Relaxed structures from a DFT study of these cases:
- the reaction O-H* + Ru(EtCp)2 → O-Ru(EtCp)* + EtCpH (Ru(EtCp)2 = bis(ethylcyclopentadienyl)ruthenium) at a full inhibitor layer of butanethiol (bound by BuSH + OH* → C4H9S* + H2O; 3.0 per nm²), less one molecule per cell, on hydroxylated monoclinic ZrO2(-111), with 4.5 bridging OH per nm²
- bis(ethylcyclopentadienyl)ruthenium adsorbed on a full inhibitor layer of butanethiol (bound by BuSH + OH* → C4H9S* + H2O; 3.0 per nm²), less one molecule per cell, on hydroxylated monoclinic ZrO2(-111), with 4.5 bridging OH per nm²
- the reaction [C4H9S]* + Ru(EtCp)2 → EtCp* + [C4H9S]Ru(EtCp)* (Ru(EtCp)2 = bis(ethylcyclopentadienyl)ruthenium) at a full inhibitor layer of butanethiol (bound by BuSH + OH* → C4H9S* + H2O; 3.0 per nm²), less one molecule per cell, on hydroxylated monoclinic ZrO2(-111), with 4.5 bridging OH per nm²
- the reaction [C4H9S]* + Ru(EtCp)2 → EtCp* + [C4H9S]Ru(EtCp) (Ru(EtCp)2 = bis(ethylcyclopentadienyl)ruthenium) at a full inhibitor layer of butanethiol (bound by BuSH + OH* → C4H9S* + H2O; 3.0 per nm²) on hydroxylated monoclinic ZrO2(-111), with 4.5 bridging OH per nm²
- the reaction O-H* + Ru(EtCp)2 → O-Ru(EtCp)* + EtCpH (Ru(EtCp)2 = bis(ethylcyclopentadienyl)ruthenium) at a full inhibitor layer of butanethiol (bound by BuSH + OH* → C4H9S* + H2O; 3.0 per nm²) on hydroxylated monoclinic ZrO2(-111), with 4.5 bridging OH per nm²
- bis(ethylcyclopentadienyl)ruthenium adsorbed on a full inhibitor layer of butanethiol (bound by BuSH + OH* → C4H9S* + H2O; 3.0 per nm²) on hydroxylated monoclinic ZrO2(-111), with 4.5 bridging OH per nm²

They can include metastable forms and reference structures, such as a clean host or a free molecule. Learned potentials proposed many of the starting structures, and made any amorphous part.

A slab (C19H44O74S3Zr36), relaxed in r2SCAN+rVV10 with the first 45 atoms held:
176
Lattice="11.9703 0 0 -4.9808 11.1149 0 0 0 32.5" pbc="T T F"
H 0.136 2.003 6.001
H 6.455 5.707 6.001
H 0.808 9.414 6
H 7.439 2.711 6.131
H 1.79 6.416 6.131
H -3.862 10.115 6.135
O -0.314 2.757 6.399
O 6.005 6.461 6.4
O 0.357 10.167 6.4
O 7.946 3.331 6.665
O 2.297 7.037 6.664
O -3.355 10.739 6.665
O 10.665 0.424 7.316
O 5.014 4.129 7.315
O -0.636 7.834 7.316
O 4.149 0.677 7.63
O 8.146 0.699 7.563
Zr 9.684 2.355 7.648
O -1.501 4.382 7.631
O 2.496 4.404 7.561
Zr 4.033 6.059 7.648
O -3.155 8.109 7.562
O 4.819 8.087 7.63
Zr -1.617 9.764 7.648
Zr 3.741 2.632 8.046
Zr -1.91 6.337 8.046
Zr 4.411 10.042 8.046
Zr 6.226 0.108 8.101
Zr 0.575 3.813 8.1
Zr 6.894 7.518 8.101
O 1.751 2.014 8.175
O 8.07 5.719 8.178
O 2.42 9.424 8.178
Zr 0.501 0.4 8.405
Zr 6.821 4.106 8.405
Zr 1.17 7.811 8.405
O 5.89 2.14 8.743
O 0.24 5.845 8.743
O 6.559 9.55 8.743
O -0.659 2.231 9.026
O 5.661 5.936 9.027
O 0.01 9.641 9.027
O 8.57 3.07 9.241
O 2.919 6.775 9.241
O -2.731 10.48 9.241
O 3.803 2.976 9.986
O -1.862 6.702 9.99
O 4.461 10.404 9.99
O 6.681 0.193 10.328
O 1.022 3.898 10.308
O 7.347 7.6 10.324
O 0.232 0.306 10.538
O 6.563 4.012 10.548
O 0.913 7.725 10.54
Zr -0.116 5.742 10.832
Zr 6.232 9.443 10.848
Zr 5.566 2.025 10.854
O 4.26 0.461 11.092
O -1.407 4.173 11.06
O 4.926 7.869 11.056
Zr -0.281 2.323 11.166
Zr 6.045 6.033 11.192
Zr 0.39 9.739 11.195
Zr 8.619 3.556 11.269
Zr 2.986 7.269 11.252
Zr -2.686 10.955 11.267
O 9.727 1.727 11.404
O 4.075 5.431 11.408
O -1.567 9.14 11.405
Zr 2.778 3.835 11.54
Zr 8.429 0.143 11.587
Zr -2.882 7.571 11.595
O 1.787 1.85 11.855
O 8.11 5.568 11.885
O 2.46 9.267 11.874
O 7.301 1.99 12.129
O 1.643 5.702 12.078
O -4.006 9.411 12.102
O 4.572 2.949 12.435
O -1.062 6.664 12.44
O 5.217 10.324 12.441
O -0.231 2.748 13.171
O 6.069 6.425 13.221
O 0.442 10.112 13.248
O 8.921 3.64 13.459
O 3.288 7.346 13.453
O -2.376 11.065 13.451
O 2.416 3.713 13.599
O 8.062 0.006 13.678
O -3.227 7.459 13.661
Zr 1.488 1.759 14.035
Zr 2.214 9.137 14.045
Zr 7.82 5.472 14.07
Zr 2.044 5.72 14.145
Zr 7.731 2.05 14.285
Zr -3.579 9.468 14.344
O 0.234 0.157 14.367
Zr 4.547 3.304 14.386
O 6.564 3.85 14.447
Zr -1.07 6.999 14.395
Zr 5.226 10.666 14.395
O 0.979 7.549 14.535
O 5.75 1.46 14.648
O 0.146 5.168 14.689
O 6.461 8.881 14.738
O 9.733 1.519 14.791
Zr -1.307 3.607 14.768
O -1.515 8.951 14.793
Zr -0.678 11.03 14.784
O 3.936 5.279 14.877
Zr 5.053 7.277 14.881
O 3.301 1.812 15.104
O -2.312 5.502 15.061
O 3.992 9.131 15.124
O 0.432 2.66 15.691
O 6.811 6.337 15.7
H 7.105 1.063 16.368
S 1.152 9.973 16.391
H 0.24 2.133 16.473
H 6.628 5.946 16.581
S -2.524 10.352 16.675
S 9.16 3.073 16.823
H 3.229 7.071 16.932
C 7.152 0.219 17.056
H 3.203 10.993 17.111
H 11.738 0.485 17.201
H 2.082 1.551 17.238
H 4.254 4.587 17.24
C 4.259 6.836 17.217
H -0.942 5.205 17.296
H 8.445 5.339 17.253
H 5.307 9.837 17.517
C 4.688 5.513 17.589
C 1.854 0.599 17.726
H 4.646 1.067 17.695
H 5.684 2.489 17.652
C 9.02 4.604 17.813
H 3.662 9.323 17.809
H -2.277 7.233 17.942
C 5.024 7.758 18.02
C 0.388 0.488 18.109
H 0.227 7.34 18.072
C -1.598 5.205 18.176
C 4.685 9.204 18.168
C 5.415 1.612 18.257
C 6.652 0.733 18.398
C 5.751 5.638 18.465
H 2.473 0.55 18.625
H 0.186 2.579 18.61
H 7.205 10.629 18.575
H 8.459 4.358 18.716
C -1.734 6.637 18.685
C 5.963 7.026 18.728
H 7.459 1.32 18.852
H -1.097 4.582 18.924
H 6.306 4.818 18.899
C -0.388 7.286 18.974
C -0.066 1.605 19.05
H 10.813 1.586 19.116
H 1.471 11.003 19.066
H -0.509 8.308 19.337
H 6.721 7.427 19.388
H 3.993 2.734 19.459
C 4.845 2.064 19.593
H -2.357 6.644 19.586
C 4.776 9.712 19.602
H 0.174 6.721 19.723
H 4.497 10.767 19.664
H 5.786 9.609 20.004
H 4.516 1.207 20.186
H 5.595 2.602 20.179
H 4.109 9.139 20.249
C 0.54 1.503 20.445
H 1.625 1.61 20.428
H 0.306 0.536 20.897
H 0.147 2.282 21.1

A molecule (C11H18RuS), relaxed in r2SCAN+rVV10:
31
C11H18RuS
C -2.585 0.853 -1.517
C -1.065 0.839 -1.425
C -0.35 1.56 -2.564
C 1.06 1.972 -2.19
S 2.041 0.626 -1.403
H -3.037 0.277 -0.708
H -2.962 1.875 -1.46
H -2.919 0.425 -2.465
H -0.82 -0.278 -1.503
H -0.756 1.264 -0.455
H -0.333 0.912 -3.446
H -0.922 2.456 -2.834
H 1.03 2.8 -1.475
H 1.617 2.31 -3.065
Ru 0.564 -0.67 -0.333
C 1.825 -1.894 0.822
C 0.858 -1.266 1.686
C 1.175 -0.361 2.832
C 0.145 0.737 3.067
C -0.441 -1.738 1.293
C -0.291 -2.605 0.177
C 1.11 -2.69 -0.133
H 2.896 -1.766 0.878
H 1.267 -0.975 3.737
H 2.159 0.083 2.659
H 0.051 1.365 2.179
H 0.439 1.37 3.904
H -0.838 0.323 3.295
H -1.377 -1.439 1.738
H -1.087 -3.095 -0.361
H 1.546 -3.273 -0.93

A slab (C26H54O75RuS3Zr36), relaxed in r2SCAN+rVV10 with the first 45 atoms held:
195
Lattice="11.9703 0 0 -4.9808 11.1149 0 0 0 32.5" pbc="T T F"
H 0.136 2.003 6.001
H 6.455 5.707 6.001
H 0.808 9.414 6
H 7.439 2.711 6.131
H 1.79 6.416 6.131
H -3.862 10.115 6.135
O -0.314 2.757 6.399
O 6.005 6.461 6.4
O 0.357 10.167 6.4
O 7.946 3.331 6.665
O 2.297 7.037 6.664
O -3.355 10.739 6.665
O 10.665 0.424 7.316
O 5.014 4.129 7.315
O -0.636 7.834 7.316
O 4.149 0.677 7.63
O 8.146 0.699 7.563
Zr 9.684 2.355 7.648
O -1.501 4.382 7.631
O 2.496 4.404 7.561
Zr 4.033 6.059 7.648
O -3.155 8.109 7.562
O 4.819 8.087 7.63
Zr -1.617 9.764 7.648
Zr 3.741 2.632 8.046
Zr -1.91 6.337 8.046
Zr 4.411 10.042 8.046
Zr 6.226 0.108 8.101
Zr 0.575 3.813 8.1
Zr 6.894 7.518 8.101
O 1.751 2.014 8.175
O 8.07 5.719 8.178
O 2.42 9.424 8.178
Zr 0.501 0.4 8.405
Zr 6.821 4.106 8.405
Zr 1.17 7.811 8.405
O 5.89 2.14 8.743
O 0.24 5.845 8.743
O 6.559 9.55 8.743
O -0.659 2.231 9.026
O 5.661 5.936 9.027
O 0.01 9.641 9.027
O 8.57 3.07 9.241
O 2.919 6.775 9.241
O -2.731 10.48 9.241
O 3.798 3.007 9.99
O -1.855 6.711 9.986
O 4.463 10.416 9.989
O 6.684 0.194 10.319
O 1.032 3.894 10.315
O 7.35 7.598 10.315
O 0.243 0.314 10.543
O 6.563 4.017 10.544
O 0.911 7.724 10.543
Zr 5.561 2.031 10.849
Zr -0.09 5.731 10.84
Zr 6.225 9.44 10.843
O 4.248 0.466 11.032
O -1.403 4.166 11.038
O 4.916 7.872 11.034
Zr -0.277 2.331 11.172
Zr 6.039 6.036 11.169
Zr 0.393 9.745 11.171
Zr 8.622 3.548 11.268
Zr 2.968 7.259 11.266
Zr -2.679 10.964 11.262
O 9.738 1.725 11.414
O 4.085 5.434 11.415
O -1.559 9.137 11.421
Zr 8.423 0.155 11.588
Zr 2.776 3.86 11.583
Zr -2.878 7.564 11.575
O 1.794 1.864 11.882
O 8.105 5.564 11.887
O 2.453 9.274 11.889
O 7.301 1.998 12.114
O 1.646 5.699 12.099
O -3.999 9.407 12.089
O 4.558 2.915 12.446
O -1.102 6.605 12.432
O 5.217 10.308 12.44
O -0.216 2.794 13.185
O 6.095 6.5 13.186
O 0.465 10.239 13.183
O 3.308 7.363 13.44
O -2.328 11.069 13.443
O 8.958 3.65 13.451
O 8.087 0.04 13.681
O 2.438 3.748 13.679
O -3.223 7.453 13.666
Zr 1.52 1.771 14.037
Zr 7.835 5.476 14.037
Zr 2.19 9.188 14.05
O 0.269 0.169 14.304
Zr 7.756 2.061 14.329
Zr 2.096 5.767 14.308
O 0.933 7.579 14.336
Zr -3.554 9.468 14.292
Zr 4.588 3.274 14.392
O 6.595 3.877 14.398
Zr -1.067 6.982 14.368
Zr 5.257 10.683 14.383
O 5.805 1.482 14.744
O 9.819 1.534 14.749
O -1.477 8.951 14.733
Zr -1.299 3.591 14.781
O 0.157 5.193 14.808
O 4.167 5.255 14.767
Zr 5.007 7.293 14.773
O 6.484 8.893 14.79
Zr -0.63 11.006 14.763
O 3.314 1.775 15.13
O -2.339 5.489 15.099
O 3.994 9.176 15.111
O 0.435 2.622 15.736
O 6.724 6.346 15.742
O 1.074 10.06 15.726
H 0.932 3.228 16.298
H 7.23 6.959 16.287
H 0.959 9.494 16.496
S 3.053 6.579 16.638
S 8.903 2.891 16.694
S -2.574 10.187 16.653
H 11.551 0.269 16.838
H 5.371 4.189 17.117
H 7.658 4.914 17.107
H 1.758 1.26 17.377
H 3.054 2.808 17.393
H 1.098 7.783 17.359
H -1.789 5.298 17.516
H 2.579 8.766 17.517
H 6.817 0.842 17.601
H 6.906 9.045 17.634
H 4.545 9.952 17.576
C 1.529 0.255 17.728
C 8.3 4.278 17.714
C 2.149 7.773 17.674
C 0.025 0.064 17.821
C 4.813 4.026 18.03
C 3.575 3.328 18.183
H 8.432 6.975 18.173
C 9.452 5.082 18.305
C 6.573 9.818 18.335
H -0.518 10.84 18.324
H -0.376 0.849 18.476
H 7.679 3.839 18.498
H -1.123 7.471 18.548
C 5.064 9.736 18.515
C 6.403 0.819 18.598
H 0.528 3.543 18.636
H 1.987 0.137 18.715
H 4.754 8.741 18.838
C 9.003 6.405 18.917
C 5.158 0.232 18.98
H -1.993 4.483 19.057
C 2.237 7.386 19.145
C 5.181 4.549 19.306
H 1.704 6.441 19.297
H 7.078 9.606 19.285
H 4.711 10.461 19.254
Ru 5.083 2.362 19.404
H 3.282 7.178 19.402
C -1.791 7.25 19.386
H 6.056 5.144 19.516
C 3.172 3.409 19.558
C 0.654 3.599 19.721
C 6.999 1.373 19.771
H 7.955 1.878 19.813
H 8.316 6.22 19.751
H -2.116 8.207 19.8
H 0.644 8.688 19.771
H 1.816 1.806 19.922
H 2.232 9.398 19.898
H 0.686 4.654 19.997
H -1.207 6.729 20.149
C 1.677 8.467 20.057
C 1.918 2.864 20.17
H -0.234 3.155 20.177
C 4.173 4.173 20.242
C 4.993 0.423 20.386
C 6.133 1.133 20.887
H 4.149 0.088 20.972
H 2.011 2.917 21.258
H 4.154 4.427 21.292
C 1.729 8.08 21.528
H 1.15 7.172 21.717
H 2.757 7.888 21.847
H 1.324 8.874 22.159
C 6.427 1.483 22.312
H 7 2.415 22.33
H 7.085 0.713 22.734
H 4.496 2.346 22.76
C 5.187 1.616 23.186
H 4.657 0.665 23.27
H 5.452 1.936 24.194

A slab (C26H54O75RuS3Zr36), relaxed in r2SCAN+rVV10 with the first 45 atoms held:
195
Lattice="11.9703 0 0 -4.9808 11.1149 0 0 0 32.5" pbc="T T F"
H 0.136 2.003 6.001
H 6.455 5.707 6.001
H 0.808 9.414 6
H 7.439 2.711 6.131
H 1.79 6.416 6.131
H -3.862 10.115 6.135
O -0.314 2.757 6.399
O 6.005 6.461 6.4
O 0.357 10.167 6.4
O 7.946 3.331 6.665
O 2.297 7.037 6.664
O -3.355 10.739 6.665
O 10.665 0.424 7.316
O 5.014 4.129 7.315
O -0.636 7.834 7.316
O 4.149 0.677 7.63
O 8.146 0.699 7.563
Zr 9.684 2.355 7.648
O -1.501 4.382 7.631
O 2.496 4.404 7.561
Zr 4.033 6.059 7.648
O -3.155 8.109 7.562
O 4.819 8.087 7.63
Zr -1.617 9.764 7.648
Zr 3.741 2.632 8.046
Zr -1.91 6.337 8.046
Zr 4.411 10.042 8.046
Zr 6.226 0.108 8.101
Zr 0.575 3.813 8.1
Zr 6.894 7.518 8.101
O 1.751 2.014 8.175
O 8.07 5.719 8.178
O 2.42 9.424 8.178
Zr 0.501 0.4 8.405
Zr 6.821 4.106 8.405
Zr 1.17 7.811 8.405
O 5.89 2.14 8.743
O 0.24 5.845 8.743
O 6.559 9.55 8.743
O -0.659 2.231 9.026
O 5.661 5.936 9.027
O 0.01 9.641 9.027
O 8.57 3.07 9.241
O 2.919 6.775 9.241
O -2.731 10.48 9.241
O 3.802 3.011 9.993
O -1.856 6.724 9.977
O 4.465 10.42 9.99
O 6.684 0.194 10.324
O 1.03 3.882 10.305
O 7.349 7.601 10.309
O 0.247 0.319 10.544
O 6.562 4.016 10.54
O 0.91 7.729 10.544
Zr -0.09 5.729 10.838
Zr 6.224 9.441 10.841
Zr 5.559 2.034 10.857
O 4.249 0.468 11.034
O -1.407 4.165 11.026
O 4.915 7.873 11.029
Zr 6.041 6.035 11.147
Zr -0.274 2.334 11.17
Zr 0.397 9.745 11.181
Zr 8.623 3.547 11.264
Zr 2.961 7.256 11.27
Zr -2.676 10.973 11.264
O 9.739 1.726 11.422
O 4.099 5.433 11.429
O -1.556 9.145 11.432
Zr 8.422 0.153 11.592
Zr 2.777 3.862 11.583
Zr -2.877 7.569 11.566
O 1.797 1.874 11.892
O 8.097 5.565 11.883
O 2.46 9.271 11.895
O 7.3 1.998 12.116
O 1.65 5.684 12.056
O -3.998 9.416 12.09
O -1.14 6.588 12.409
O 5.227 10.312 12.441
O 4.567 2.923 12.467
O -0.196 2.822 13.177
O 6.111 6.541 13.169
O 0.476 10.265 13.197
O 8.963 3.654 13.448
O 3.322 7.341 13.444
O -2.328 11.093 13.449
O 8.096 0.037 13.686
O 2.473 3.769 13.695
O -3.222 7.461 13.662
Zr 7.856 5.481 14.035
Zr 1.526 1.792 14.05
O 0.901 7.58 14.149
Zr 2.197 9.165 14.06
O 0.281 0.181 14.348
Zr 7.755 2.06 14.329
Zr 2.069 5.766 14.327
Zr -1.074 6.995 14.343
Zr -3.537 9.482 14.286
Zr 4.586 3.311 14.419
O 6.59 3.902 14.37
Zr 5.26 10.68 14.382
O 0.118 5.188 14.704
Zr 5.048 7.281 14.71
O -1.474 8.97 14.709
O 5.81 1.519 14.794
O 9.826 1.534 14.761
Zr -1.303 3.612 14.761
O 6.503 8.9 14.783
Zr -0.614 11.02 14.771
O 4.17 5.32 14.902
O 3.327 1.783 15.129
O -2.349 5.503 15.109
O 4.013 9.15 15.105
O 0.384 2.631 15.746
O 6.736 6.362 15.741
O 1.089 10.009 15.714
H 7.258 6.986 16.258
H 0.086 1.948 16.357
H 1.411 10.034 16.621
S 8.824 2.892 16.676
S 2.433 6.525 16.704
S -2.523 10.185 16.657
H 0.428 7.914 16.83
H 6.614 11.068 16.853
H 7.27 4.695 17.042
H 0.155 6.223 17.328
H 1.754 1.257 17.352
H 2.76 3.147 17.407
H 5.042 4.584 17.374
C 0.837 7.077 17.412
H -2.519 5.742 17.514
H 4.88 9.33 17.535
C 1.567 0.25 17.726
C 7.99 4.176 17.672
H 6.726 1.347 17.874
C -4.901 11.062 17.855
H 7.321 8.94 17.989
H 4.372 0.047 18.218
C 4.45 4.345 18.246
C 3.237 3.596 18.266
C 8.951 5.171 18.304
H 11.562 0.754 18.419
H 7.421 3.65 18.442
H 0.249 3.668 18.391
H 2.745 8.67 18.472
C 5.289 9.397 18.549
C 6.772 9.725 18.52
H 1.247 9.589 18.618
H 2.045 0.19 18.708
H 7.392 6.597 18.742
C 6.192 1.221 18.806
H 9.737 4.638 18.847
C 1.012 7.477 18.871
C 4.948 0.541 18.988
H -2.405 7.823 19.016
H 5.094 8.442 19.042
C 1.816 8.755 19.043
H 4.72 10.167 19.078
C 8.238 6.124 19.259
H 0.024 7.603 19.328
H 1.512 6.657 19.401
Ru 4.698 2.617 19.548
C 0.227 3.689 19.484
H 7.178 9.742 19.538
C 2.736 3.578 19.608
C 4.711 4.8 19.573
H 1.407 1.92 19.786
H -0.699 3.211 19.812
H 0.196 4.737 19.792
C -2.804 7.193 19.817
H 5.55 5.402 19.883
C 6.614 1.708 20.082
C 1.445 2.975 20.068
H 7.802 5.544 20.081
H 7.523 2.258 20.275
H -1.957 6.735 20.335
C 4.609 0.611 20.374
C 3.654 4.33 20.411
H -3.317 7.844 20.528
C 2.123 9.068 20.499
H 2.644 10.022 20.603
H 3.728 0.187 20.837
H 2.748 8.286 20.939
C 5.634 1.34 21.06
H 1.203 9.134 21.086
H 1.412 3.002 21.161
H 3.549 4.511 21.471
H 5.918 3.731 22.428
C 5.7 1.584 22.535
H 7.449 2.873 22.609
H 4.68 1.581 22.932
C 6.401 2.882 22.916
H 6.216 0.739 23.009
H 6.375 3.038 23.995

A slab (C26H54O75RuS3Zr36), relaxed in r2SCAN+rVV10 with the first 45 atoms held:
195
Lattice="11.9703 0 0 -4.9808 11.1149 0 0 0 32.5" pbc="T T F"
H 0.136 2.003 6.001
H 6.455 5.707 6.001
H 0.808 9.414 6
H 7.439 2.711 6.131
H 1.79 6.416 6.131
H -3.862 10.115 6.135
O -0.314 2.757 6.399
O 6.005 6.461 6.4
O 0.357 10.167 6.4
O 7.946 3.331 6.665
O 2.297 7.037 6.664
O -3.355 10.739 6.665
O 10.665 0.424 7.316
O 5.014 4.129 7.315
O -0.636 7.834 7.316
O 4.149 0.677 7.63
O 8.146 0.699 7.563
Zr 9.684 2.355 7.648
O -1.501 4.382 7.631
O 2.496 4.404 7.561
Zr 4.033 6.059 7.648
O -3.155 8.109 7.562
O 4.819 8.087 7.63
Zr -1.617 9.764 7.648
Zr 3.741 2.632 8.046
Zr -1.91 6.337 8.046
Zr 4.411 10.042 8.046
Zr 6.226 0.108 8.101
Zr 0.575 3.813 8.1
Zr 6.894 7.518 8.101
O 1.751 2.014 8.175
O 8.07 5.719 8.178
O 2.42 9.424 8.178
Zr 0.501 0.4 8.405
Zr 6.821 4.106 8.405
Zr 1.17 7.811 8.405
O 5.89 2.14 8.743
O 0.24 5.845 8.743
O 6.559 9.55 8.743
O -0.659 2.231 9.026
O 5.661 5.936 9.027
O 0.01 9.641 9.027
O 8.57 3.07 9.241
O 2.919 6.775 9.241
O -2.731 10.48 9.241
O 3.798 3.006 9.99
O -1.852 6.713 9.986
O 4.463 10.414 9.99
O 6.683 0.194 10.321
O 1.033 3.896 10.318
O 7.349 7.598 10.317
O 0.243 0.315 10.544
O 6.562 4.016 10.546
O 0.912 7.724 10.546
Zr 5.56 2.03 10.849
Zr -0.089 5.732 10.842
Zr 6.226 9.441 10.844
O 4.248 0.464 11.035
O -1.403 4.167 11.038
O 4.917 7.872 11.042
Zr -0.277 2.332 11.172
Zr 6.041 6.035 11.171
Zr 0.395 9.745 11.175
Zr 8.621 3.549 11.268
Zr 2.969 7.26 11.268
Zr -2.679 10.964 11.262
O 9.738 1.728 11.414
O 4.086 5.433 11.418
O -1.556 9.138 11.427
Zr 8.425 0.156 11.588
Zr 2.776 3.859 11.584
Zr -2.877 7.563 11.575
O 1.791 1.863 11.886
O 8.107 5.566 11.886
O 2.454 9.274 11.893
O 7.3 1.997 12.111
O 1.649 5.7 12.102
O -3.997 9.408 12.086
O 4.554 2.912 12.447
O -1.103 6.601 12.432
O 5.224 10.318 12.442
O -0.218 2.796 13.187
O 6.093 6.485 13.19
O 0.47 10.247 13.191
O 3.32 7.364 13.445
O -2.335 11.071 13.448
O 8.955 3.652 13.452
O 8.09 0.042 13.679
O 2.439 3.749 13.682
O -3.219 7.449 13.668
Zr 1.518 1.772 14.042
Zr 7.835 5.474 14.041
Zr 2.196 9.19 14.059
Zr 7.746 2.059 14.327
Zr 2.097 5.769 14.308
O 0.937 7.579 14.315
Zr -3.55 9.461 14.294
O 0.275 0.167 14.353
Zr 4.582 3.274 14.395
O 6.589 3.878 14.382
Zr -1.062 6.982 14.368
Zr 5.259 10.689 14.388
O 9.818 1.542 14.748
O -1.465 8.954 14.721
O 5.795 1.494 14.751
Zr -1.305 3.591 14.78
O 0.162 5.198 14.809
O 4.162 5.25 14.797
Zr 5.014 7.297 14.774
O 6.48 8.882 14.756
Zr -0.634 11.003 14.762
O 3.307 1.772 15.142
O -2.334 5.485 15.104
O 3.999 9.187 15.123
O 0.418 2.634 15.733
O 6.736 6.352 15.749
O 1.08 10.074 15.713
H 0.923 3.217 16.31
H 7.249 6.965 16.288
S 3.06 6.623 16.637
H 1.094 9.686 16.592
S 8.849 2.867 16.684
S -2.608 10.135 16.661
H 6.488 10.264 16.981
H 1.162 1.053 17.093
H 7.549 4.859 17.147
H 1.14 7.909 17.298
H 2.665 8.821 17.504
C 1.296 0.122 17.639
H -2.047 5.439 17.574
H 2.371 2.851 17.747
C 8.189 4.202 17.738
C 2.176 7.852 17.653
H 4.744 4.596 17.866
C 6.929 10.606 17.928
H 6.722 1.473 18.001
H 1.725 4.471 17.99
H 5.431 8.214 17.984
H 4.218 0.451 18.068
H 11.24 0.262 18.327
C 9.332 4.981 18.375
C 2.042 3.559 18.517
H 7.555 3.73 18.493
H 1.824 0.344 18.571
H 0.052 2.698 18.624
H 7.814 8.765 18.567
H -1.636 7.573 18.812
C 4.845 0.662 18.923
C 6.166 1.206 18.89
H 10.003 4.289 18.898
C 4.481 4.418 18.899
H 8.035 6.622 18.887
C 6.998 9.422 18.886
C 5.698 8.634 18.961
C 2.189 7.486 19.131
C 0.862 2.99 19.296
C 8.867 6.068 19.339
H 1.662 6.536 19.28
H 4.866 9.269 19.275
H 9.08 0.388 19.379
C 3.225 3.912 19.367
H 3.221 7.313 19.455
C -1.981 7.034 19.699
H 5.766 7.801 19.663
H 0.512 8.735 19.656
H 2.062 9.528 19.8
H 1.158 2.11 19.872
H 7.275 9.788 19.882
Ru 4.856 2.57 19.985
H 0.466 3.731 19.995
C 5.301 4.708 20.031
H 6.299 5.118 20.002
C 1.547 8.577 19.98
H 8.31 2.643 20.111
H -1.124 6.498 20.118
C 6.641 1.322 20.239
H 8.467 5.605 20.248
C 4.497 0.431 20.289
C 9.046 0.651 20.439
H -2.301 7.778 20.431
H 3.567 0.012 20.645
H 10.045 0.98 20.736
C 8.008 1.752 20.667
C 3.289 3.882 20.797
H 3.816 10.865 21.006
C 5.603 0.834 21.096
C 4.566 4.369 21.206
H 2.501 3.55 21.456
C 1.578 8.25 21.466
H 7.98 2.035 21.724
H 1.043 7.319 21.674
H 2.606 8.122 21.816
H 1.115 9.044 22.056
H 5.658 0.783 22.174
H 4.91 4.47 22.224
